Relaxed point defects in Sb2NAc3 (Pnma)

Each is one defect in a periodic cell, named by the atoms that it adds and removes. Nearby atoms may have rearranged, and its site needn't be the most stable one. Unless it was free, the lattice is the bulk crystal's, which may come from another functional.

One interstitial N atom (Ac36N13Sb24, charge -3), relaxed in r2SCAN+rVV10:
73
Lattice="-12.996 0 0 0 0 -13.6185 0 -13.7381 0" pbc="T T T"
Sb -3.94 -12.418 -13.437
Sb -3.948 -3.612 -13.438
Sb -4.212 -8.016 -13.343
Ac -11.145 -12.608 -12.71
Ac -11.131 -8.014 -12.71
Ac -11.145 -3.42 -12.709
N -6.062 -1.142 -12.351
Ac -7.292 -12.859 -11.771
Ac -7.296 -3.163 -11.774
Ac -7.412 -8.012 -11.715
Sb -0.128 -10.297 -11.205
Sb -0.125 -5.73 -11.204
Sb -0.2 -1.143 -11.228
Ac -3.905 -1.141 -10.966
N -9.711 -12.65 -10.859
N -9.657 -8.013 -10.897
N -9.715 -3.371 -10.857
Ac -3.538 -10.3 -10.775
Ac -3.534 -5.724 -10.772
Ac -9.969 -10.389 -9.713
Ac -9.966 -5.642 -9.719
N -3.291 -12.583 -9.583
N -3.178 -8.015 -9.563
N -3.293 -3.441 -9.587
Ac -10.056 -1.144 -9.646
Sb -6.614 -5.706 -9.251
Sb -6.62 -10.318 -9.247
Sb -6.739 -1.142 -8.94
Ac -1.026 -12.658 -8.809
Ac -1.032 -3.372 -8.808
Ac -0.914 -8.012 -8.739
Ac -4.697 -12.596 -7.689
Ac -4.667 -8.011 -7.735
Ac -4.697 -3.431 -7.689
Sb -10.748 -12.59 -7.081
Sb -10.682 -8.017 -7.131
Sb -10.745 -3.44 -7.081
Sb -2.259 -10.331 -6.586
Sb -2.258 -5.693 -6.581
Sb -2.307 -1.145 -6.497
Ac -8.294 -10.327 -5.913
Ac -8.294 -5.704 -5.914
Ac -8.292 -1.144 -5.852
Ac -12.039 -10.301 -4.965
Ac -12.044 -5.729 -4.965
Ac -12.075 -1.144 -4.93
Sb -6.34 -8.015 -4.419
Sb -6.384 -12.619 -4.278
Sb -6.382 -3.413 -4.282
N -9.788 -10.271 -4.096
N -9.788 -5.754 -4.098
N -9.848 -1.145 -4.057
Ac -2.947 -8.012 -4.036
Ac -3.038 -3.347 -3.854
Ac -3.038 -12.676 -3.848
Ac -9.49 -12.607 -2.873
Ac -9.433 -8.015 -2.876
Ac -9.489 -3.429 -2.869
N -3.271 -10.218 -2.78
N -3.273 -5.808 -2.775
N -3.286 -1.148 -2.63
Sb -12.862 -12.561 -2.496
Sb -12.785 -8.013 -2.517
Sb -12.865 -3.463 -2.496
Ac -5.503 -10.28 -1.903
Ac -5.509 -5.752 -1.904
Ac -5.58 -1.14 -1.311
Ac -1.735 -10.231 -0.968
Ac -1.735 -5.796 -0.97
Ac -1.704 -1.14 -0.884
Sb -9.074 -1.142 -0.394
Sb -8.736 -10.33 -0.254
Sb -8.731 -5.7 -0.252

One interstitial N atom (Ac36N13Sb24, charge +2, atomic moments summing to 0.6 μB), loosely relaxed in r2SCAN+rVV10:
73
Lattice="-12.996 0 0 0 0 -13.6185 0 -13.7381 0" pbc="T T T"
Sb -4.232 -12.594 -13.378
Sb -4.238 -8.019 -13.386
Sb -4.238 -3.431 -13.386
Ac -11.388 -12.598 -12.935
Ac -11.186 -7.978 -12.756
Ac -11.186 -3.474 -12.761
Ac -7.181 -12.597 -11.812
Ac -7.423 -7.99 -11.742
Ac -7.424 -3.458 -11.741
Sb -0.103 -10.298 -11.212
Sb -0.153 -5.728 -11.213
Sb -0.111 -1.163 -11.218
N -9.981 -12.599 -10.856
N -9.703 -7.946 -10.871
N -9.707 -3.501 -10.872
Ac -3.514 -10.282 -10.774
Ac -3.549 -5.721 -10.782
Ac -3.513 -1.16 -10.77
N -9.293 -12.593 -9.846
Ac -10.063 -5.727 -9.659
N -3.208 -12.594 -9.575
Ac -10.067 -10.004 -9.59
N -3.22 -8.016 -9.576
N -3.218 -3.433 -9.574
Ac -10.075 -1.448 -9.591
Sb -6.643 -10.31 -9.307
Sb -6.667 -5.731 -9.251
Sb -6.646 -1.139 -9.309
Ac -0.939 -12.596 -8.735
Ac -0.972 -8 -8.721
Ac -0.969 -3.453 -8.726
Ac -4.692 -12.593 -7.73
Ac -4.703 -8.016 -7.722
Ac -4.705 -3.431 -7.722
Sb -10.694 -12.594 -7.097
Sb -10.736 -7.98 -7.027
Sb -10.728 -3.473 -7.025
Sb -2.277 -10.309 -6.587
Sb -2.283 -5.722 -6.572
Sb -2.267 -1.138 -6.588
Ac -8.294 -10.312 -5.923
Ac -8.298 -5.726 -5.913
Ac -8.298 -1.129 -5.919
Ac -12.051 -10.314 -4.903
Ac -12.077 -5.723 -4.856
Ac -12.049 -1.128 -4.908
Sb -6.353 -12.588 -4.399
Sb -6.35 -8.011 -4.405
Sb -6.343 -3.434 -4.409
N -9.778 -10.308 -4.069
N -9.792 -5.727 -4.057
N -9.778 -1.131 -4.063
Ac -2.959 -12.589 -4.009
Ac -2.949 -8 -3.992
Ac -2.948 -3.439 -3.994
Ac -9.424 -12.594 -2.874
Ac -9.437 -8.006 -2.862
Ac -9.439 -3.446 -2.867
N -3.309 -10.313 -2.781
N -3.285 -5.722 -2.79
N -3.306 -1.133 -2.782
Sb -12.855 -12.593 -2.422
Sb -12.843 -8.031 -2.421
Sb -12.838 -3.409 -2.422
Ac -5.557 -10.287 -1.963
Ac -5.556 -1.166 -1.967
Ac -5.548 -5.724 -1.942
Ac -1.853 -10.279 -0.923
Ac -1.829 -5.722 -0.918
Ac -1.853 -1.167 -0.922
Sb -8.746 -5.721 -0.302
Sb -8.816 -10.376 -0.142
Sb -8.821 -1.063 -0.145

One interstitial Sb atom (Ac36N12Sb25, charge +1), loosely relaxed in r2SCAN+rVV10:
73
Lattice="-12.996 0 0 0 0 -13.6185 0 -13.7381 0" pbc="T T T"
Sb -4.193 -12.61 -13.38
Sb -4.192 -7.997 -13.371
Sb -4.342 -3.436 -13.425
Ac -11.023 -3.436 -12.86
Ac -11.111 -12.55 -12.793
Ac -11.109 -8.057 -12.792
Sb -1.348 -3.441 -12.122
Ac -7.409 -12.59 -11.734
Ac -7.409 -8.011 -11.732
Ac -7.401 -3.434 -11.722
Sb -0.137 -10.308 -11.213
Sb -0.065 -5.842 -11.166
Sb -0.091 -1.027 -11.161
N -9.68 -12.6 -10.915
N -9.68 -8.007 -10.913
N -9.673 -3.436 -10.91
Ac -3.547 -10.303 -10.779
Ac -3.577 -5.737 -10.687
Ac -3.581 -1.12 -10.695
Ac -10.041 -10.304 -9.692
Ac -9.995 -5.714 -9.693
Ac -10.002 -1.152 -9.697
N -3.213 -12.582 -9.554
N -3.207 -8.022 -9.554
N -3.294 -3.431 -9.411
Sb -6.653 -10.302 -9.265
Sb -6.659 -1.125 -9.251
Sb -6.657 -5.741 -9.248
Ac -0.969 -12.548 -8.657
Ac -0.966 -8.05 -8.66
Ac -1.037 -3.425 -8.622
Ac -4.712 -12.575 -7.709
Ac -4.711 -8.033 -7.713
Ac -4.798 -3.436 -7.647
Sb -10.725 -12.591 -7.116
Sb -10.722 -8.017 -7.111
Sb -10.723 -3.434 -7.109
Sb -2.293 -5.744 -6.564
Sb -2.297 -1.121 -6.56
Sb -2.285 -10.302 -6.542
Ac -8.308 -10.306 -5.944
Ac -8.306 -5.732 -5.941
Ac -8.308 -1.133 -5.936
Ac -12.036 -10.305 -4.921
Ac -12.045 -5.729 -4.945
Ac -12.044 -1.137 -4.944
Sb -6.33 -12.579 -4.412
Sb -6.333 -8.025 -4.412
Sb -6.352 -3.436 -4.393
N -9.778 -10.303 -4.095
N -9.779 -5.739 -4.098
N -9.78 -1.13 -4.093
Ac -2.936 -12.572 -3.97
Ac -2.934 -8.023 -3.977
Ac -2.94 -3.431 -3.993
Ac -9.428 -12.598 -2.908
Ac -9.43 -8.009 -2.903
Ac -9.438 -3.439 -2.924
N -3.279 -10.303 -2.764
N -3.294 -5.732 -2.818
N -3.295 -1.15 -2.816
Sb -12.817 -12.578 -2.457
Sb -12.814 -8.028 -2.458
Sb -12.815 -3.432 -2.545
Ac -5.551 -5.745 -1.961
Ac -5.551 -1.126 -1.964
Ac -5.53 -10.301 -1.92
Ac -1.773 -5.741 -1.018
Ac -1.772 -1.127 -1.017
Ac -1.792 -10.299 -0.919
Sb -8.733 -10.303 -0.285
Sb -8.731 -5.735 -0.297
Sb -8.743 -1.132 -0.293

One interstitial Sb atom (Ac36N12Sb25, charge +3), loosely relaxed in r2SCAN+rVV10:
73
Lattice="-12.996 0 0 0 0 -13.6185 0 -13.7381 0" pbc="T T T"
Sb -4.247 -12.59 -13.414
Sb -4.248 -8.023 -13.406
Sb -4.362 -3.44 -13.373
Ac -11.166 -12.569 -12.737
Ac -11.168 -8.036 -12.739
Ac -11.15 -3.429 -12.72
Sb -1.761 -3.435 -11.769
Ac -7.467 -12.574 -11.722
Ac -7.466 -8.029 -11.719
Ac -7.462 -3.431 -11.694
Sb -0.159 -10.303 -11.169
Sb -0.144 -5.829 -11.066
Sb -0.144 -1.035 -11.053
N -9.713 -12.606 -10.861
N -9.716 -8.001 -10.863
Ac -3.573 -10.303 -10.768
Ac -3.621 -6.098 -10.76
N -9.728 -3.439 -10.846
Ac -3.617 -0.767 -10.766
N -2.88 -3.432 -9.956
Ac -10.058 -10.302 -9.643
Ac -9.995 -5.745 -9.639
Ac -9.991 -1.12 -9.64
N -3.226 -12.488 -9.498
N -3.228 -8.12 -9.496
Sb -6.668 -10.307 -9.221
Sb -6.602 -5.727 -9.226
Sb -6.599 -1.141 -9.227
Ac -0.946 -12.506 -8.586
Ac -0.95 -8.094 -8.588
Ac -0.711 -3.427 -8.452
Ac -4.52 -3.431 -7.953
Ac -4.731 -12.536 -7.615
Ac -4.736 -8.078 -7.616
Sb -10.738 -8.011 -7.05
Sb -10.736 -12.599 -7.047
Sb -10.658 -3.433 -7.023
Sb -2.3 -5.714 -6.612
Sb -2.291 -1.154 -6.6
Sb -2.277 -10.304 -6.458
Ac -8.338 -10.303 -5.905
Ac -8.283 -5.732 -5.907
Ac -8.279 -1.142 -5.906
Ac -12.04 -10.302 -4.839
Ac -12.017 -5.742 -4.847
Ac -12.018 -1.131 -4.844
Sb -6.288 -3.437 -4.507
Sb -6.34 -12.579 -4.385
Sb -6.342 -8.029 -4.39
N -9.778 -10.308 -4.03
N -9.762 -5.725 -4.048
Ac -2.954 -3.431 -4
N -9.758 -1.145 -4.049
Ac -2.945 -12.571 -3.93
Ac -2.943 -8.028 -3.936
Ac -9.419 -3.438 -2.862
Ac -9.43 -12.596 -2.844
Ac -9.433 -8.017 -2.849
N -3.293 -5.723 -2.778
N -3.297 -1.165 -2.777
N -3.283 -10.302 -2.74
Sb -12.842 -12.598 -2.384
Sb -12.842 -8.006 -2.387
Sb -12.838 -3.437 -2.407
Ac -5.574 -5.728 -1.988
Ac -5.576 -1.15 -1.988
Ac -5.558 -10.297 -1.939
Ac -1.809 -10.297 -0.874
Ac -1.827 -5.72 -0.947
Ac -1.827 -1.155 -0.946
Sb -8.786 -10.302 -0.245
Sb -8.783 -5.717 -0.238
Sb -8.782 -1.155 -0.239

One interstitial Sb atom (Ac36N12Sb25, charge -1), relaxed in r2SCAN+rVV10:
73
Lattice="-12.996 0 0 0 0 -13.6185 0 -13.7381 0" pbc="T T T"
Sb -4.239 -12.596 -13.358
Sb -4.235 -8.001 -13.348
Sb -4.237 -3.449 -13.348
Ac -11.289 -12.595 -12.764
Ac -11.218 -8.004 -12.703
Ac -11.218 -3.444 -12.701
Ac -7.517 -12.593 -11.724
Ac -7.478 -8 -11.708
Ac -7.478 -3.447 -11.703
Sb -0.186 -10.292 -11.204
Sb -0.17 -5.726 -11.178
Sb -0.185 -1.159 -11.202
N -9.797 -12.597 -10.993
N -9.739 -7.966 -10.865
N -9.739 -3.479 -10.861
Ac -3.564 -10.293 -10.775
Ac -3.565 -1.147 -10.773
Ac -3.548 -5.724 -10.739
Ac -10.077 -10.307 -9.694
Ac -10.082 -1.144 -9.688
N -3.31 -12.596 -9.567
Ac -10.072 -5.725 -9.634
N -3.197 -7.996 -9.539
N -3.196 -3.456 -9.538
Sb -6.57 -10.186 -9.359
Sb -6.569 -1.26 -9.353
Sb -6.671 -5.731 -9.212
Ac -1.042 -12.593 -8.75
Ac -0.954 -8.027 -8.704
Ac -0.953 -3.423 -8.704
Sb -8.445 -12.596 -7.968
Ac -4.773 -12.591 -7.701
Ac -4.696 -8.016 -7.704
Ac -4.698 -3.432 -7.708
Sb -11.149 -12.595 -7.019
Sb -10.728 -8.026 -7.033
Sb -10.721 -3.427 -7.027
Sb -2.329 -10.312 -6.548
Sb -2.273 -5.723 -6.536
Sb -2.322 -1.144 -6.547
Ac -8.327 -5.726 -5.897
Ac -8.289 -10.229 -5.819
Ac -8.29 -1.22 -5.816
Ac -12.061 -5.725 -4.889
Ac -12.096 -10.263 -4.828
Ac -12.099 -1.188 -4.828
Sb -6.345 -7.977 -4.345
Sb -6.345 -3.475 -4.348
Sb -6.374 -12.596 -4.243
N -9.838 -10.311 -4.008
N -9.801 -5.726 -4.043
N -9.842 -1.128 -4.006
Ac -3.002 -12.593 -3.943
Ac -2.975 -8.007 -3.943
Ac -2.976 -3.438 -3.945
Ac -9.493 -12.597 -2.823
Ac -9.479 -8.006 -2.824
Ac -9.482 -3.451 -2.831
N -3.309 -10.291 -2.74
N -3.297 -5.725 -2.735
N -3.309 -1.161 -2.74
Sb -12.907 -12.589 -2.421
Sb -12.873 -7.989 -2.386
Sb -12.874 -3.457 -2.382
Ac -5.567 -10.299 -1.882
Ac -5.555 -5.724 -1.884
Ac -5.567 -1.153 -1.883
Ac -1.843 -10.299 -0.884
Ac -1.843 -5.725 -0.866
Ac -1.843 -1.148 -0.883
Sb -8.801 -5.719 -0.264
Sb -8.812 -10.284 -0.241
Sb -8.812 -1.165 -0.25

One interstitial Sb atom (Ac36N12Sb25, charge +2, atomic moments summing to 0.5 μB), relaxed in r2SCAN+rVV10:
73
Lattice="-12.996 0 0 0 0 -13.6185 0 -13.7381 0" pbc="T T T"
Sb -4.201 -12.618 -13.383
Sb -4.198 -7.986 -13.376
Sb -4.233 -3.431 -13.348
Ac -11.027 -3.433 -12.854
Ac -11.119 -12.561 -12.8
Ac -11.119 -8.052 -12.799
Sb -1.362 -3.442 -12.193
Ac -7.426 -12.591 -11.729
Ac -7.425 -8.015 -11.728
Ac -7.412 -3.432 -11.691
Sb -0.14 -10.31 -11.218
Sb -0.126 -5.83 -11.17
Sb -0.146 -1.049 -11.165
N -9.704 -12.617 -10.915
N -9.703 -7.997 -10.912
N -9.68 -3.435 -10.904
Ac -3.552 -10.302 -10.781
Ac -3.582 -5.797 -10.681
Ac -3.588 -1.063 -10.686
Ac -10.047 -10.305 -9.694
Ac -10.007 -5.72 -9.685
Ac -10.01 -1.151 -9.685
N -3.224 -12.563 -9.537
N -3.221 -8.042 -9.536
N -3.251 -3.428 -9.473
Sb -6.655 -10.306 -9.264
Sb -6.654 -5.741 -9.24
Sb -6.66 -1.125 -9.236
Ac -0.974 -12.534 -8.647
Ac -0.973 -8.064 -8.647
Ac -1.002 -3.43 -8.616
Ac -4.724 -12.562 -7.684
Ac -4.726 -8.05 -7.687
Ac -4.752 -3.434 -7.676
Sb -10.722 -12.591 -7.113
Sb -10.72 -8.018 -7.114
Sb -10.716 -3.434 -7.103
Sb -2.302 -5.746 -6.583
Sb -2.297 -1.12 -6.576
Sb -2.29 -10.305 -6.533
Ac -8.303 -10.301 -5.951
Ac -8.302 -5.727 -5.948
Ac -8.301 -1.136 -5.943
Ac -12.024 -10.302 -4.922
Ac -12.035 -5.733 -4.941
Ac -12.034 -1.133 -4.939
Sb -6.333 -12.581 -4.411
Sb -6.333 -8.017 -4.413
Sb -6.339 -3.435 -4.408
N -9.765 -10.305 -4.095
N -9.772 -5.737 -4.1
N -9.77 -1.131 -4.096
Ac -2.945 -12.562 -3.978
Ac -2.945 -8.029 -3.988
Ac -2.936 -3.431 -4.016
Ac -9.43 -12.596 -2.903
Ac -9.43 -8.009 -2.903
Ac -9.437 -3.437 -2.926
N -3.278 -10.299 -2.764
N -3.278 -5.723 -2.813
N -3.28 -1.158 -2.814
Sb -12.823 -12.564 -2.46
Sb -12.823 -8.037 -2.462
Sb -12.821 -3.433 -2.544
Ac -5.535 -5.746 -1.975
Ac -5.534 -1.12 -1.984
Ac -5.53 -10.299 -1.924
Ac -1.756 -5.756 -1.018
Ac -1.755 -1.108 -1.02
Ac -1.803 -10.298 -0.905
Sb -8.757 -10.303 -0.279
Sb -8.72 -5.722 -0.291
Sb -8.724 -1.146 -0.29

One interstitial Ac atom (Ac37N12Sb24, charge +3), relaxed in r2SCAN+rVV10:
73
Lattice="-12.996 0 0 0 0 -13.6185 0 -13.7381 0" pbc="T T T"
Sb -4.404 -3.435 -13.587
Sb -4.244 -12.573 -13.381
Sb -4.247 -8.034 -13.383
Ac -11.153 -12.556 -12.725
Ac -11.153 -8.05 -12.723
Ac -11.006 -3.435 -12.719
Ac -1.848 -3.431 -11.793
Ac -7.457 -12.565 -11.72
Ac -7.455 -8.043 -11.72
Ac -7.357 -3.434 -11.679
Sb -0.158 -10.301 -11.17
Sb -0.056 -5.868 -11.063
Sb -0.055 -0.994 -11.069
N -9.696 -12.588 -10.854
N -9.695 -8.021 -10.855
Ac -3.556 -10.301 -10.751
N -9.614 -3.434 -10.837
Ac -3.623 -6.142 -10.702
Ac -3.625 -0.721 -10.703
N -2.938 -3.444 -9.734
Ac -10.048 -10.306 -9.641
Ac -9.971 -5.747 -9.638
Ac -9.973 -1.128 -9.639
N -3.225 -12.485 -9.479
N -3.224 -8.118 -9.476
Sb -6.652 -10.305 -9.219
Sb -6.595 -5.757 -9.214
Sb -6.595 -1.11 -9.213
Ac -0.917 -12.521 -8.601
Ac -0.916 -8.088 -8.6
Ac -0.791 -3.438 -8.377
Ac -4.597 -3.436 -7.843
Ac -4.734 -12.521 -7.59
Ac -4.736 -8.089 -7.59
Sb -10.743 -12.611 -7.043
Sb -10.741 -7.998 -7.043
Sb -10.669 -3.435 -7.022
Sb -2.314 -5.74 -6.564
Sb -2.314 -1.129 -6.569
Sb -2.261 -10.302 -6.491
Ac -8.349 -10.303 -5.925
Ac -8.306 -5.732 -5.902
Ac -8.306 -1.138 -5.904
Ac -12.042 -10.305 -4.876
Ac -12.032 -5.73 -4.829
Ac -12.033 -1.14 -4.829
Sb -6.319 -3.435 -4.475
Sb -6.356 -12.554 -4.41
Sb -6.357 -8.053 -4.41
Ac -2.956 -12.536 -3.977
N -9.782 -10.305 -4.043
Ac -2.957 -8.068 -3.977
N -9.774 -5.723 -4.037
Ac -2.98 -3.432 -3.967
N -9.774 -1.148 -4.038
Ac -9.428 -3.436 -2.856
Ac -9.439 -12.581 -2.848
Ac -9.438 -8.034 -2.848
N -3.315 -5.772 -2.814
N -3.314 -1.099 -2.817
N -3.293 -10.305 -2.743
Sb -12.841 -12.558 -2.417
Sb -12.842 -8.047 -2.419
Sb -12.871 -3.434 -2.308
Ac -5.613 -5.769 -2.024
Ac -5.612 -1.1 -2.023
Ac -5.566 -10.303 -1.929
Ac -1.854 -5.833 -1.02
Ac -1.852 -1.034 -1.023
Ac -1.818 -10.304 -0.872
Sb -8.768 -10.305 -0.263
Sb -8.743 -5.73 -0.237
Sb -8.741 -1.14 -0.239

One interstitial Ac atom (Ac37N12Sb24, charge +2, atomic moments summing to 0.3 μB), relaxed in r2SCAN+rVV10:
73
Lattice="-12.996 0 0 0 0 -13.6185 0 -13.7381 0" pbc="T T T"
Sb -4.463 -3.424 -13.599
Sb -4.25 -12.57 -13.385
Sb -4.253 -8.037 -13.386
Ac -11.161 -12.565 -12.726
Ac -11.161 -8.045 -12.725
Ac -11.021 -3.438 -12.72
Ac -1.918 -3.442 -11.825
Ac -7.461 -12.567 -11.719
Ac -7.459 -8.038 -11.719
Ac -7.372 -3.435 -11.675
Sb -0.156 -10.306 -11.17
Sb -0.047 -5.851 -11.073
Sb -0.055 -1.02 -11.08
N -9.701 -12.583 -10.854
N -9.699 -8.025 -10.854
Ac -3.562 -10.302 -10.762
N -9.633 -3.434 -10.833
Ac -3.618 -6.148 -10.71
Ac -3.623 -0.718 -10.716
N -2.946 -3.444 -9.726
Ac -10.043 -10.305 -9.637
Ac -9.973 -5.749 -9.639
Ac -9.977 -1.126 -9.641
N -3.219 -12.48 -9.485
N -3.216 -8.13 -9.482
Sb -6.651 -10.306 -9.216
Sb -6.6 -5.759 -9.212
Sb -6.595 -1.114 -9.212
Ac -0.912 -12.53 -8.614
Ac -0.91 -8.085 -8.615
Ac -0.787 -3.442 -8.41
Ac -4.596 -3.44 -7.851
Ac -4.729 -12.528 -7.6
Ac -4.728 -8.085 -7.6
Sb -10.736 -12.607 -7.039
Sb -10.738 -8.001 -7.042
Sb -10.665 -3.435 -7.019
Sb -2.3 -5.741 -6.563
Sb -2.294 -1.133 -6.562
Sb -2.256 -10.304 -6.492
Ac -8.346 -10.299 -5.924
Ac -8.306 -5.731 -5.903
Ac -8.305 -1.137 -5.906
Ac -12.04 -10.3 -4.865
Ac -12.033 -5.729 -4.816
Ac -12.031 -1.133 -4.818
Sb -6.317 -3.432 -4.478
Sb -6.353 -12.553 -4.412
Sb -6.354 -8.05 -4.408
Ac -2.946 -12.541 -3.968
N -9.776 -10.301 -4.039
Ac -2.947 -8.06 -3.964
N -9.769 -5.721 -4.033
Ac -2.978 -3.433 -3.955
N -9.766 -1.146 -4.035
Ac -9.422 -3.434 -2.85
Ac -9.443 -12.581 -2.844
Ac -9.441 -8.028 -2.843
N -3.311 -5.771 -2.798
N -3.313 -1.098 -2.806
N -3.29 -10.305 -2.741
Sb -12.834 -12.557 -2.412
Sb -12.838 -8.047 -2.41
Sb -12.859 -3.432 -2.331
Ac -5.606 -5.775 -2.015
Ac -5.609 -1.092 -2.019
Ac -5.561 -10.302 -1.924
Ac -1.837 -5.821 -0.999
Ac -1.838 -1.041 -1.012
Ac -1.814 -10.302 -0.871
Sb -8.762 -10.304 -0.26
Sb -8.748 -5.731 -0.237
Sb -8.746 -1.138 -0.237

N in place of one Ac atom (Ac35N13Sb24, charge +2), loosely relaxed in r2SCAN+rVV10:
72
Lattice="-12.996 0 0 0 0 -13.6185 0 -13.7381 0" pbc="T T T"
Sb -4.23 -12.6 -13.359
Sb -4.227 -8.008 -13.354
Sb -4.234 -3.444 -13.355
Ac -11.049 -12.598 -12.972
Ac -11.176 -8.025 -12.681
Ac -11.189 -3.443 -12.693
Ac -7.422 -12.594 -11.741
Ac -7.43 -3.472 -11.666
Ac -7.46 -8.023 -11.634
Sb -0.14 -10.354 -11.251
Sb -0.137 -5.727 -11.162
Sb -0.135 -1.109 -11.25
N -9.691 -12.627 -10.94
Ac -3.548 -10.303 -10.788
N -9.731 -7.976 -10.774
Ac -3.546 -5.731 -10.774
N -9.712 -3.494 -10.815
Ac -3.534 -1.149 -10.787
Ac -10.053 -10.384 -9.753
Ac -10.074 -1.105 -9.727
N -3.177 -12.607 -9.58
N -3.19 -8.032 -9.562
Ac -10.037 -5.672 -9.605
N -3.185 -3.425 -9.561
Sb -6.65 -10.322 -9.18
Sb -6.629 -5.721 -9.157
Sb -6.649 -1.147 -9.166
Ac -0.916 -12.588 -8.803
Ac -0.953 -8.046 -8.765
Ac -0.919 -3.429 -8.768
Ac -4.624 -12.58 -7.706
Ac -4.651 -8.014 -7.691
Ac -4.626 -3.457 -7.7
Sb -10.66 -12.628 -6.963
Sb -10.626 -8.172 -6.94
Sb -10.666 -3.356 -6.912
Sb -2.241 -10.309 -6.558
Sb -2.231 -5.728 -6.563
Sb -2.24 -1.14 -6.556
Ac -8.125 -1.073 -6.111
Ac -8.208 -10.326 -6.014
Ac -8.265 -5.726 -5.917
N -10.11 -9.12 -5.048
Ac -12.319 -1.1 -4.98
Ac -12.223 -10.35 -4.887
Ac -12.087 -5.748 -4.885
Sb -6.373 -12.625 -4.422
Sb -6.347 -8.032 -4.375
Sb -6.433 -3.394 -4.364
N -9.777 -5.755 -4.031
Ac -3.006 -12.582 -3.94
Ac -2.962 -8.028 -3.929
Ac -2.996 -3.436 -3.93
N -9.767 -1.009 -3.76
N -9.269 -0.275 -3.03
Ac -9.468 -7.942 -2.875
N -3.324 -10.305 -2.761
N -3.333 -1.172 -2.761
N -3.282 -5.712 -2.732
Ac -9.424 -3.728 -2.73
Sb -12.871 -12.618 -2.481
Sb -12.801 -3.395 -2.472
Sb -12.852 -8.026 -2.406
Ac -5.605 -10.333 -1.899
Ac -5.53 -5.745 -1.872
Ac -5.595 -1.117 -1.89
Ac -1.831 -10.328 -0.91
Ac -1.789 -5.72 -0.89
Ac -1.829 -1.133 -0.924
Sb -8.748 -10.248 -0.24
Sb -8.763 -5.759 -0.205
Sb -8.743 -1.246 -0.186

N in place of one Ac atom (Ac35N13Sb24, charge -2), loosely relaxed in r2SCAN+rVV10:
72
Lattice="-12.996 0 0 0 0 -13.6185 0 -13.7381 0" pbc="T T T"
Sb -4.013 -12.591 -13.493
Sb -4.173 -8.002 -13.403
Sb -4.174 -3.441 -13.401
Ac -11.04 -12.592 -12.782
Ac -11.115 -8.017 -12.771
Ac -11.112 -3.431 -12.77
Ac -7.382 -8.098 -11.731
Ac -7.383 -3.339 -11.731
Sb -0.143 -1.194 -11.352
Sb -0.143 -10.254 -11.35
Sb -0.096 -5.724 -11.242
N -9.642 -7.979 -10.893
N -9.643 -3.463 -10.892
Ac -3.556 -10.369 -10.827
Ac -3.509 -5.717 -10.806
Ac -3.557 -1.064 -10.828
N -10.371 -12.593 -10.457
Ac -9.987 -10.183 -9.652
Ac -9.973 -5.727 -9.711
N -3.166 -12.592 -9.639
N -3.176 -8.024 -9.615
N -3.177 -3.425 -9.614
Ac -9.991 -1.266 -9.648
N -11.267 -12.591 -9.455
Sb -6.587 -5.716 -9.274
Sb -6.614 -10.298 -9.176
Sb -6.613 -1.142 -9.172
Ac -0.741 -12.591 -8.852
Ac -0.919 -8.045 -8.819
Ac -0.921 -3.401 -8.821
Ac -4.588 -12.589 -7.755
Ac -4.635 -8.024 -7.755
Ac -4.635 -3.417 -7.753
Sb -10.693 -8.003 -7.09
Sb -10.689 -3.446 -7.087
Sb -10.544 -12.593 -7.05
Sb -2.161 -10.317 -6.588
Sb -2.201 -5.72 -6.624
Sb -2.161 -1.125 -6.59
Ac -8.188 -10.279 -5.943
Ac -8.247 -5.723 -5.937
Ac -8.186 -1.16 -5.945
Ac -11.973 -10.293 -4.929
Ac -11.988 -5.726 -4.927
Ac -11.974 -1.151 -4.932
Sb -6.275 -12.592 -4.397
Sb -6.29 -8.001 -4.393
Sb -6.289 -3.443 -4.395
N -9.717 -10.309 -4.101
N -9.722 -5.726 -4.1
N -9.718 -1.137 -4.101
Ac -2.903 -12.589 -3.965
Ac -2.906 -8.023 -4.003
Ac -2.905 -3.419 -4.006
Ac -9.364 -12.594 -2.875
Ac -9.38 -8.029 -2.866
Ac -9.379 -3.414 -2.866
N -3.244 -10.267 -2.799
N -3.225 -5.722 -2.79
N -3.245 -1.184 -2.798
Sb -12.785 -7.997 -2.477
Sb -12.781 -3.447 -2.481
Sb -12.764 -12.591 -2.449
Ac -5.479 -10.323 -1.888
Ac -5.484 -5.721 -1.931
Ac -5.479 -1.123 -1.888
Ac -1.732 -10.29 -0.934
Ac -1.757 -5.721 -0.94
Ac -1.731 -1.154 -0.937
Sb -8.779 -10.321 -0.25
Sb -8.682 -5.723 -0.278
Sb -8.778 -1.123 -0.256
